Relaxed crystal structures

Nb5Al2C3 (R-3m), relaxed in PBEsol:
{"group": "R-3m", "cell": {"a": 3.094, "c": 49.401}, "sites": [["Nb", "3a", 0, 0, 0], ["Nb", "6c", 0, 0, 0.1916], ["Nb", "6c", 0, 0, 0.2819], ["Al", "6c", 0, 0, 0.0966], ["C", "3b", 0, 0, 0.5], ["C", "6c", 0, 0, 0.36]]}

Ti2Nb2C3 (R-3m), relaxed in PBEsol:
{"group": "R-3m", "cell": {"a": 3.089, "c": 29.414}, "sites": [["Ti", "6c", 0, 0, 0.2928], ["Nb", "6c", 0, 0, 0.1247], ["C", "3a", 0, 0, 0], ["C", "6c", 0, 0, 0.418]]}

Nb4GaGeC2 (P-6m2), relaxed in r2SCAN:
{"group": "P-6m2", "cell": {"a": 3.202, "c": 12.979}, "sites": [["Nb", "2g", 0, 0, 0.3468], ["Nb", "2h", "1/3", "2/3", 0.1635], ["Ga", "1a", 0, 0, 0], ["Ge", "1d", "1/3", "2/3", 0.5], ["C", "2i", "2/3", "1/3", 0.2542]]}
